Relaxed structures: amorphous Si0.8Ba0.2O1.8 on GaN

The learned potential PET-MAD made the insulator by melting and quenching. DFT then relaxed each cell, the stacks only partly.

A periodic stack with two interfaces, and hydrogen caps where the channel is cut (Ba8Ga120H18N120O81Si32), relaxed in r2SCAN:
379
Lattice="9.5674 5.5237 0 -9.5674 5.5237 0 0 0 48.1058" pbc="T T T"
Ga 4.821 2.829 0.007
Ga -1.562 2.741 0.074
Ga -6.229 5.543 0.062
Ga -3.304 5.569 0.145
Ga -1.513 8.305 0.093
Ga 4.813 8.242 0.232
N 1.597 4.614 0.528
N -1.627 4.653 0.537
N 3.213 1.89 0.558
N -7.892 4.638 0.556
N 4.796 4.632 0.618
N -3.172 7.413 0.644
N 0.091 7.363 0.615
N -1.55 10.151 0.648
N 0.045 1.853 0.695
N 6.437 7.318 0.686
N 3.186 7.367 0.745
N -4.767 4.558 0.815
Ga 1.593 4.606 2.521
Ga 0.013 1.839 2.602
Ga 3.183 1.857 2.567
Ga -7.965 4.6 2.552
Ga -1.589 4.612 2.559
Ga 4.783 4.616 2.575
Ga 7.977 4.617 2.585
Ga 6.393 7.349 2.616
Ga -3.187 7.38 2.615
Ga 0.027 7.357 2.562
Ga 3.174 7.361 2.631
Ga -4.787 4.596 2.7
N 0 0 3.237
N -4.784 2.762 3.237
N -1.595 2.762 3.237
N 1.595 2.762 3.237
N 4.784 2.762 3.237
N -6.378 5.524 3.237
N -3.189 5.524 3.237
N 0 5.524 3.237
N 3.189 5.524 3.237
N 6.378 5.524 3.237
N -1.595 8.286 3.237
N 1.595 8.286 3.237
Ga 0 0 5.194
Ga -4.784 2.762 5.194
Ga -1.595 2.762 5.194
Ga 1.595 2.762 5.194
Ga 4.784 2.762 5.194
Ga -6.378 5.524 5.194
Ga -3.189 5.524 5.194
Ga 0 5.524 5.194
Ga 3.189 5.524 5.194
Ga 6.378 5.524 5.194
Ga -1.595 8.286 5.194
Ga 1.595 8.286 5.194
N -3.189 1.841 5.835
N 0 1.841 5.835
N 3.189 1.841 5.835
N -7.973 4.603 5.835
N -4.784 4.603 5.835
N -1.595 4.603 5.835
N 1.595 4.603 5.835
N 4.784 4.603 5.835
N 7.973 4.603 5.835
N -3.189 7.365 5.835
N 0 7.365 5.835
N 3.189 7.365 5.835
Ga -3.189 1.841 7.792
Ga 0 1.841 7.792
Ga 3.189 1.841 7.792
Ga -7.973 4.603 7.792
Ga -4.784 4.603 7.792
Ga -1.595 4.603 7.792
Ga 1.595 4.603 7.792
Ga 4.784 4.603 7.792
Ga 7.973 4.603 7.792
Ga -3.189 7.365 7.792
Ga 0 7.365 7.792
Ga 3.189 7.365 7.792
N 0 0 8.432
N -4.784 2.762 8.432
N -1.595 2.762 8.432
N 1.595 2.762 8.432
N 4.784 2.762 8.432
N -6.378 5.524 8.432
N -3.189 5.524 8.432
N 0 5.524 8.432
N 3.189 5.524 8.432
N 6.378 5.524 8.432
N -1.595 8.286 8.432
N 1.595 8.286 8.432
Ga 0 0 10.389
Ga -4.784 2.762 10.389
Ga -1.595 2.762 10.389
Ga 1.595 2.762 10.389
Ga 4.784 2.762 10.389
Ga -6.378 5.524 10.389
Ga -3.189 5.524 10.389
Ga 0 5.524 10.389
Ga 3.189 5.524 10.389
Ga 6.378 5.524 10.389
Ga -1.595 8.286 10.389
Ga 1.595 8.286 10.389
N -3.189 1.841 11.029
N 0 1.841 11.029
N 3.189 1.841 11.029
N -7.973 4.603 11.029
N -4.784 4.603 11.029
N -1.595 4.603 11.029
N 1.595 4.603 11.029
N 4.784 4.603 11.029
N 7.973 4.603 11.029
N -3.189 7.365 11.029
N 0 7.365 11.029
N 3.189 7.365 11.029
H -3.189 1.841 12.049
H 0 1.841 12.049
H 3.189 1.841 12.049
H -7.973 4.603 12.049
H -1.595 4.603 12.049
H 4.784 4.603 12.049
H -3.189 7.365 12.049
H 0 7.365 12.049
H 3.189 7.365 12.049
H -3.189 1.841 16.009
H 0 1.841 16.009
H 3.189 1.841 16.009
H -7.973 4.603 16.009
H -1.595 4.603 16.009
H 4.784 4.603 16.009
H -3.189 7.365 16.009
H 0 7.365 16.009
H 3.189 7.365 16.009
N -3.189 1.841 17.029
N 0 1.841 17.029
N 3.189 1.841 17.029
N -7.973 4.603 17.029
N -4.784 4.603 17.029
N -1.595 4.603 17.029
N 1.595 4.603 17.029
N 4.784 4.603 17.029
N 7.973 4.603 17.029
N -3.189 7.365 17.029
N 0 7.365 17.029
N 3.189 7.365 17.029
Ga 0 0 17.669
Ga -4.784 2.762 17.669
Ga -1.595 2.762 17.669
Ga 1.595 2.762 17.669
Ga 4.784 2.762 17.669
Ga -6.378 5.524 17.669
Ga -3.189 5.524 17.669
Ga 0 5.524 17.669
Ga 3.189 5.524 17.669
Ga 6.378 5.524 17.669
Ga -1.595 8.286 17.669
Ga 1.595 8.286 17.669
N 0 0 19.626
N -4.784 2.762 19.626
N -1.595 2.762 19.626
N 1.595 2.762 19.626
N 4.784 2.762 19.626
N -6.378 5.524 19.626
N -3.189 5.524 19.626
N 0 5.524 19.626
N 3.189 5.524 19.626
N 6.378 5.524 19.626
N -1.595 8.286 19.626
N 1.595 8.286 19.626
Ga -3.189 1.841 20.266
Ga 0 1.841 20.266
Ga 3.189 1.841 20.266
Ga -7.973 4.603 20.266
Ga -4.784 4.603 20.266
Ga -1.595 4.603 20.266
Ga 1.595 4.603 20.266
Ga 4.784 4.603 20.266
Ga 7.973 4.603 20.266
Ga -3.189 7.365 20.266
Ga 0 7.365 20.266
Ga 3.189 7.365 20.266
N -3.189 1.841 22.223
N 0 1.841 22.223
N 3.189 1.841 22.223
N -7.973 4.603 22.223
N -4.784 4.603 22.223
N -1.595 4.603 22.223
N 1.595 4.603 22.223
N 4.784 4.603 22.223
N 7.973 4.603 22.223
N -3.189 7.365 22.223
N 0 7.365 22.223
N 3.189 7.365 22.223
Ga 0 0 22.863
Ga -4.784 2.762 22.863
Ga -1.595 2.762 22.863
Ga 1.595 2.762 22.863
Ga 4.784 2.762 22.863
Ga -6.378 5.524 22.863
Ga -3.189 5.524 22.863
Ga 0 5.524 22.863
Ga 3.189 5.524 22.863
Ga 6.378 5.524 22.863
Ga -1.595 8.286 22.863
Ga 1.595 8.286 22.863
N 0 0 24.82
N -4.784 2.762 24.82
N -1.595 2.762 24.82
N 1.595 2.762 24.82
N 4.784 2.762 24.82
N -6.378 5.524 24.82
N -3.189 5.524 24.82
N 0 5.524 24.82
N 3.189 5.524 24.82
N 6.378 5.524 24.82
N -1.595 8.286 24.82
N 1.595 8.286 24.82
Ga -4.768 4.608 25.435
Ga 3.189 7.354 25.431
Ga 1.58 10.123 25.428
Ga -3.173 1.846 25.471
Ga -0.002 1.845 25.479
Ga 3.16 1.843 25.481
Ga -1.596 4.601 25.478
Ga 1.588 4.605 25.47
Ga 4.777 4.609 25.478
Ga 7.976 4.615 25.51
Ga -0.017 7.347 25.482
Ga -3.19 7.363 25.456
N -0.021 1.796 27.381
N -3.196 1.857 27.393
N -4.761 4.614 27.409
N -1.666 4.627 27.398
N 1.591 4.639 27.364
N -6.463 7.309 27.45
N -0.06 7.336 27.435
N -3.229 7.384 27.408
N 3.18 7.356 27.372
N 1.568 10.075 27.384
N 4.752 4.585 27.469
N 7.969 4.639 27.54
Ga 4.691 2.726 27.944
Ga -6.391 5.454 27.909
Ga 1.552 8.228 27.897
Ga 4.764 8.29 27.915
Ga 0.054 0.043 28.076
Ga -3.18 5.543 28.062
Ga 3.14 5.501 28.084
Ga 6.327 5.569 28.096
Ga -1.618 8.292 28.07
Ga -1.526 2.817 28.2
Ga 1.425 2.884 28.249
Ga -0.037 5.348 28.177
O -0.066 3.566 29.275
O 2.607 3.293 29.7
O -6.439 4.859 29.801
O 0.638 0.396 29.881
O -2.499 2.769 29.875
O 2.807 5.815 29.876
O 5.877 5.921 29.871
O 0.052 6.093 29.928
O -4.663 7.8 29.918
O 1.711 8.116 29.892
O -1.99 8.33 29.924
O 4.474 8.302 29.897
O -2.979 5.811 29.969
Si 1.503 6.499 30.445
Si 5.836 7.42 30.433
Si -3.134 7.34 30.458
Si -7.611 5.642 30.733
Si 2.99 8.854 30.746
Si 3.509 2.665 30.804
O -6.844 6.894 31.415
Ba -1.116 4.155 31.474
O 1.933 9.892 31.737
O 3.26 7.806 31.944
O 5.941 7.537 32.039
O 4.149 3.446 32.082
O 1.291 6.386 32.085
O -3.21 7.553 32.094
Ba -0.56 8.747 32.857
Si -4.259 8.379 33.077
Si 2.5 6.785 33.168
O 3.983 6.09 33.436
Si 5.281 7.079 33.442
O 6.09 3.943 33.945
O -4.995 7.299 34.038
O -0.743 2.313 34.146
O -2.032 4.537 34.128
O 2.097 8.169 34.084
O 6.486 6.432 34.249
O -4.774 2.855 34.291
O 1.753 5.745 34.422
O 1.965 1.439 34.48
O -1.745 7.292 34.696
O -1.096 10.238 34.761
Si 6.927 5.03 34.904
Si 3.36 8.716 34.941
Si 0.512 1.806 35.031
Si 3.383 2.022 35.095
Si -1.085 3.715 35.231
O -6.092 4.765 35.243
Si -2.195 5.869 35.165
O 3.22 3.621 35.303
O 0.682 3.518 35.4
Si 1.956 4.602 35.489
O -3.598 5.65 35.955
O -0.988 5.23 36.104
Si -5.117 5.396 36.402
O 3.107 7.985 36.384
O 0.199 1.138 36.471
O -1.704 2.875 36.497
O 6.365 5.167 36.455
O -5.814 6.868 36.528
O 1.797 5.046 37.034
Ba 0.102 7.463 37.105
Si -0.768 2.006 37.501
O -5.192 4.37 37.663
Si 6.188 6.031 37.821
O 5.233 7.362 37.79
Si 3.928 8.315 37.762
O 0.347 2.954 38.277
O 7.716 6.566 38.275
Si 1.357 4.253 38.436
O 5.441 5.027 38.867
O 2.787 8.053 38.88
O 2.794 3.965 39.14
O 0.487 5.431 39.089
O -1.009 7.533 39.534
Si 4.127 4.673 39.857
Si -0.142 6.408 40.262
O 3.596 6.129 40.385
Si 2.717 7.524 40.472
O 1.189 7.141 40.877
O 4.705 3.841 41.062
O -0.935 5.463 41.298
O 3.386 8.526 41.465
Ba -2.297 9.152 41.502
O -0.209 2.929 41.84
O 8.052 6.014 42.06
Si -1.226 4.146 42.257
O 1.22 0.765 42.358
O -2.732 3.637 42.36
Ba 5.365 6.899 42.399
Si -0.241 1.376 42.519
Ba 2.679 3.34 43.286
Ba -7.179 4.371 43.49
O -0.855 4.66 43.778
O 1.619 5.529 43.928
O 4.865 4.752 43.956
O -0.402 1.783 44.137
O -0.541 7.212 44.102
O -5.543 6.597 44.274
O 3.963 7.885 44.256
O -2.554 8.965 44.295
Si 0.185 5.727 44.513
Ba -3.093 3.822 44.905
Si -1.747 7.74 45.031
Si 5.791 4.265 45.122
O -2.939 6.574 45.133
Si -4.542 6.867 45.446
Si -0.08 1.762 45.713
Si 3.547 7.519 45.761
O 5.037 2.934 46.065
O -0.149 5.555 46.106
O 1.289 2.578 46.154
O 6.367 5.252 46.23
O 2.182 8.353 46.223
O 0.077 0.242 46.265
O 3.418 5.984 46.299
O -1.39 2.518 46.37
O -1.297 8.284 46.431
O 4.816 8.252 46.546
O -4.763 5.892 46.756
Ga 0.015 5.562 47.919
Ga 1.569 2.77 47.988
Ga 6.417 5.514 48.039
Ga 1.684 8.301 48.007
Ga -9.528 5.541 48.075
Ga 3.208 5.588 48.061

A periodic stack with two interfaces, and hydrogen caps where the channel is cut (Ba8Ga120H18N120O81Si32), relaxed in r2SCAN:
379
Lattice="9.5674 5.5237 0 -9.5674 5.5237 0 0 0 47.8814" pbc="T T T"
Ga -4.733 2.733 0.038
Ga 4.665 2.809 0.066
Ga -3.25 5.543 0.062
Ga -6.502 5.556 0.146
Ga -1.584 8.248 0.07
Ga 1.667 2.68 0.226
N -1.611 4.593 0.508
N 1.648 4.589 0.539
N -4.839 4.613 0.59
N 4.806 4.629 0.63
N 0.029 7.297 0.624
N -3.268 7.378 0.634
N 3.215 7.355 0.635
N -1.595 10.092 0.631
N -3.121 1.817 0.694
N 0.053 1.768 0.693
N 1.541 10.059 0.659
N -6.337 7.338 0.862
Ga -1.587 4.6 2.547
Ga 1.61 4.621 2.546
Ga 0.001 1.82 2.616
Ga -4.795 4.6 2.59
Ga 4.785 4.618 2.568
Ga 7.969 4.608 2.572
Ga -3.207 7.375 2.596
Ga 0.013 7.353 2.57
Ga 3.189 7.36 2.567
Ga 6.391 7.355 2.601
Ga 1.572 10.113 2.593
Ga -6.367 7.365 2.723
N 0 0 3.237
N -4.784 2.762 3.237
N -1.595 2.762 3.237
N 1.595 2.762 3.237
N 4.784 2.762 3.237
N -6.378 5.524 3.237
N -3.189 5.524 3.237
N 0 5.524 3.237
N 3.189 5.524 3.237
N 6.378 5.524 3.237
N -1.595 8.286 3.237
N 1.595 8.286 3.237
Ga 0 0 5.194
Ga -4.784 2.762 5.194
Ga -1.595 2.762 5.194
Ga 1.595 2.762 5.194
Ga 4.784 2.762 5.194
Ga -6.378 5.524 5.194
Ga -3.189 5.524 5.194
Ga 0 5.524 5.194
Ga 3.189 5.524 5.194
Ga 6.378 5.524 5.194
Ga -1.595 8.286 5.194
Ga 1.595 8.286 5.194
N -3.189 1.841 5.834
N 0 1.841 5.834
N 3.189 1.841 5.834
N -7.973 4.603 5.834
N -4.784 4.603 5.834
N -1.595 4.603 5.834
N 1.595 4.603 5.834
N 4.784 4.603 5.834
N 7.973 4.603 5.834
N -3.189 7.365 5.834
N 0 7.365 5.834
N 3.189 7.365 5.834
Ga -3.189 1.841 7.792
Ga 0 1.841 7.792
Ga 3.189 1.841 7.792
Ga -7.973 4.603 7.792
Ga -4.784 4.603 7.792
Ga -1.595 4.603 7.792
Ga 1.595 4.603 7.792
Ga 4.784 4.603 7.792
Ga 7.973 4.603 7.792
Ga -3.189 7.365 7.792
Ga 0 7.365 7.792
Ga 3.189 7.365 7.792
N 0 0 8.432
N -4.784 2.762 8.432
N -1.595 2.762 8.432
N 1.595 2.762 8.432
N 4.784 2.762 8.432
N -6.378 5.524 8.432
N -3.189 5.524 8.432
N 0 5.524 8.432
N 3.189 5.524 8.432
N 6.378 5.524 8.432
N -1.595 8.286 8.432
N 1.595 8.286 8.432
Ga 0 0 10.389
Ga -4.784 2.762 10.389
Ga -1.595 2.762 10.389
Ga 1.595 2.762 10.389
Ga 4.784 2.762 10.389
Ga -6.378 5.524 10.389
Ga -3.189 5.524 10.389
Ga 0 5.524 10.389
Ga 3.189 5.524 10.389
Ga 6.378 5.524 10.389
Ga -1.595 8.286 10.389
Ga 1.595 8.286 10.389
N -3.189 1.841 11.029
N 0 1.841 11.029
N 3.189 1.841 11.029
N -7.973 4.603 11.029
N -4.784 4.603 11.029
N -1.595 4.603 11.029
N 1.595 4.603 11.029
N 4.784 4.603 11.029
N 7.973 4.603 11.029
N -3.189 7.365 11.029
N 0 7.365 11.029
N 3.189 7.365 11.029
H -3.189 1.841 12.049
H 0 1.841 12.049
H 3.189 1.841 12.049
H -7.973 4.603 12.049
H -1.595 4.603 12.049
H 4.784 4.603 12.049
H -3.189 7.365 12.049
H 0 7.365 12.049
H 3.189 7.365 12.049
H -3.189 1.841 16.009
H 0 1.841 16.009
H 3.189 1.841 16.009
H -7.973 4.603 16.009
H -1.595 4.603 16.009
H 4.784 4.603 16.009
H -3.189 7.365 16.009
H 0 7.365 16.009
H 3.189 7.365 16.009
N -3.189 1.841 17.029
N 0 1.841 17.029
N 3.189 1.841 17.029
N -7.973 4.603 17.029
N -4.784 4.603 17.029
N -1.595 4.603 17.029
N 1.595 4.603 17.029
N 4.784 4.603 17.029
N 7.973 4.603 17.029
N -3.189 7.365 17.029
N 0 7.365 17.029
N 3.189 7.365 17.029
Ga 0 0 17.669
Ga -4.784 2.762 17.669
Ga -1.595 2.762 17.669
Ga 1.595 2.762 17.669
Ga 4.784 2.762 17.669
Ga -6.378 5.524 17.669
Ga -3.189 5.524 17.669
Ga 0 5.524 17.669
Ga 3.189 5.524 17.669
Ga 6.378 5.524 17.669
Ga -1.595 8.286 17.669
Ga 1.595 8.286 17.669
N 0 0 19.626
N -4.784 2.762 19.626
N -1.595 2.762 19.626
N 1.595 2.762 19.626
N 4.784 2.762 19.626
N -6.378 5.524 19.626
N -3.189 5.524 19.626
N 0 5.524 19.626
N 3.189 5.524 19.626
N 6.378 5.524 19.626
N -1.595 8.286 19.626
N 1.595 8.286 19.626
Ga -3.189 1.841 20.266
Ga 0 1.841 20.266
Ga 3.189 1.841 20.266
Ga -7.973 4.603 20.266
Ga -4.784 4.603 20.266
Ga -1.595 4.603 20.266
Ga 1.595 4.603 20.266
Ga 4.784 4.603 20.266
Ga 7.973 4.603 20.266
Ga -3.189 7.365 20.266
Ga 0 7.365 20.266
Ga 3.189 7.365 20.266
N -3.189 1.841 22.223
N 0 1.841 22.223
N 3.189 1.841 22.223
N -7.973 4.603 22.223
N -4.784 4.603 22.223
N -1.595 4.603 22.223
N 1.595 4.603 22.223
N 4.784 4.603 22.223
N 7.973 4.603 22.223
N -3.189 7.365 22.223
N 0 7.365 22.223
N 3.189 7.365 22.223
Ga 0 0 22.863
Ga -4.784 2.762 22.863
Ga -1.595 2.762 22.863
Ga 1.595 2.762 22.863
Ga 4.784 2.762 22.863
Ga -6.378 5.524 22.863
Ga -3.189 5.524 22.863
Ga 0 5.524 22.863
Ga 3.189 5.524 22.863
Ga 6.378 5.524 22.863
Ga -1.595 8.286 22.863
Ga 1.595 8.286 22.863
N 0 0 24.82
N -4.784 2.762 24.82
N -1.595 2.762 24.82
N 1.595 2.762 24.82
N 4.784 2.762 24.82
N -6.378 5.524 24.82
N -3.189 5.524 24.82
N 0 5.524 24.82
N 3.189 5.524 24.82
N 6.378 5.524 24.82
N -1.595 8.286 24.82
N 1.595 8.286 24.82
Ga -0.002 1.846 25.427
Ga 3.201 1.855 25.443
Ga -7.971 4.602 25.437
Ga 7.984 4.609 25.392
Ga -4.781 4.601 25.48
Ga -1.598 4.607 25.451
Ga 1.609 4.621 25.455
Ga 4.768 4.602 25.462
Ga 6.38 7.346 25.475
Ga -3.204 7.362 25.491
Ga -0.017 7.38 25.51
Ga 3.181 7.375 25.523
N 8.077 4.664 27.272
N 0.011 1.906 27.385
N 3.21 1.914 27.363
N -7.957 4.643 27.355
N -4.78 4.6 27.447
N -1.604 4.598 27.398
N 4.74 4.644 27.373
N 1.619 4.675 27.398
N -3.234 7.339 27.463
N 6.409 7.286 27.462
N -0.094 7.415 27.534
N 3.146 7.45 27.521
Ga 1.615 2.83 27.886
Ga -6.379 5.581 27.948
Ga 0.044 0.059 27.967
Ga -1.591 2.757 27.979
Ga 6.424 5.356 27.988
Ga -0.01 5.533 28.014
Ga -4.75 2.746 28.108
Ga -3.187 5.517 28.094
Ga 1.509 8.397 28.114
Ga -1.758 8.452 28.075
Ga 4.824 2.87 28.183
Ga 3.22 5.577 28.186
O 6.591 3.902 29.267
O -6.721 5.909 29.711
O -0.001 0.152 29.778
O -4.116 2.772 29.85
O 0.194 5.147 29.82
O 1.399 2.74 29.926
O 4.087 2.744 29.924
O -3.016 5.233 29.933
O 1.057 8.722 29.936
O -1.425 3.081 30.044
O 3.44 5.679 29.96
Si 2.837 1.835 30.372
Si -3.011 3.725 30.503
Si 0.103 3.712 30.573
Si 0.474 10.031 30.762
Ba 5.347 4.54 31.518
Ba 1.781 6.619 31.484
O -0.874 9.666 31.61
O -8.07 4.879 31.959
O -6.698 7.122 31.975
O -3.152 3.665 32.122
O 0.24 3.915 32.121
O -5.533 4.667 32.411
Si -6.835 5.606 32.711
O -2.662 8.528 33.029
O 4.463 7.638 33.125
Si -1.207 9.141 33.107
Si -4.485 3.64 33.153
O 3.361 5.279 33.312
O -0.08 7.954 33.423
Ba -2.225 5.998 33.538
Ba 1.792 3.113 34.089
Si 3.653 6.614 34.138
O -7.083 5.964 34.228
O -0.989 10.28 34.284
O 2.236 7.39 34.434
O -4.059 4.18 34.569
Si 0.667 7.551 34.87
O -0.097 6.285 35.412
O 4.431 6.473 35.542
O 5.451 4.069 35.614
O -3.134 6.997 35.567
O 0.709 8.951 35.762
Si -0.611 9.954 35.847
Ba -6.302 4.711 36.307
Si -3.209 8.402 36.284
O 1.152 3.247 36.405
Si 4.739 5.214 36.538
O -1.723 9.019 36.52
O -0.373 0.218 36.765
O 3.337 4.621 37.06
Ba -1.894 5.373 37.322
O 3.264 1.962 37.429
Si 2.353 3.361 37.41
O 5.686 5.777 37.699
O -4.495 5.593 37.818
O -3.795 8.199 37.79
Si -4.892 7.079 38.213
Si -0.264 0.22 38.442
O 0.92 10.287 38.819
O 1.859 3.62 38.939
O -0.09 1.766 39.05
O 7.873 5.186 39.065
Si 6.313 5.777 39.214
O -1.807 6.658 39.49
O -5.1 7.276 39.799
Si 0.989 2.661 39.886
O 6.382 7.185 39.911
O 5.376 4.722 40.076
Ba 0.1 8.499 40.385
O 1.935 1.639 40.689
O 1.106 6.266 40.723
Si -2.304 6.282 40.94
O 0.33 3.611 41.028
O -3.554 5.194 40.998
Si -6.078 7.321 41.059
Si 4.707 4.619 41.543
Si 0.407 5.193 41.615
O 3.773 3.273 41.723
O -1.228 5.353 41.713
O -2.429 7.711 41.801
Ba -2.16 2.563 41.906
O -5.082 3.18 41.881
O -5.866 5.918 41.883
O 3.932 6.015 41.921
Si -4.735 4.785 42.014
O 5.938 4.433 42.599
Si 4.054 7.366 42.819
Si -2.657 8.759 43.048
O 0.83 5.275 43.208
O -4.142 4.89 43.528
O -1.255 9.441 43.521
O 2.742 7.864 43.607
O -0.499 0.898 43.923
O 5.244 7.03 43.881
O -0.805 3.514 44.036
O 1.215 9.889 44.008
O -1.544 5.976 44.241
O -3.308 7.902 44.251
Si -0.231 5.029 44.418
O -5.802 6.721 44.498
Si -0.275 10.388 44.464
Si -0.192 2.236 44.838
O 1.423 2.523 44.826
Si -4.963 5.383 44.821
Si 2.257 8.898 44.784
Si -2.498 6.854 45.169
O -6.024 4.284 45.303
Si 2.765 1.95 45.527
Si 5.144 6.666 45.518
O 0.281 5.118 45.925
O -3.708 5.842 45.877
O 6.319 5.655 45.995
O 3.717 6.029 45.965
O 1.619 8.179 46.037
O -0.385 10.352 46.047
O -0.955 2.182 46.216
O -4.224 2.616 46.181
O -1.655 7.549 46.283
O 3.605 3.042 46.368
O -7.412 6.372 46.564
Ga 0.036 5.493 47.717
Ga 3.272 5.546 47.692
Ga -0.002 10.987 47.749
Ga 6.421 5.51 47.828
Ga -1.54 2.681 47.874
Ga 1.615 8.241 47.858
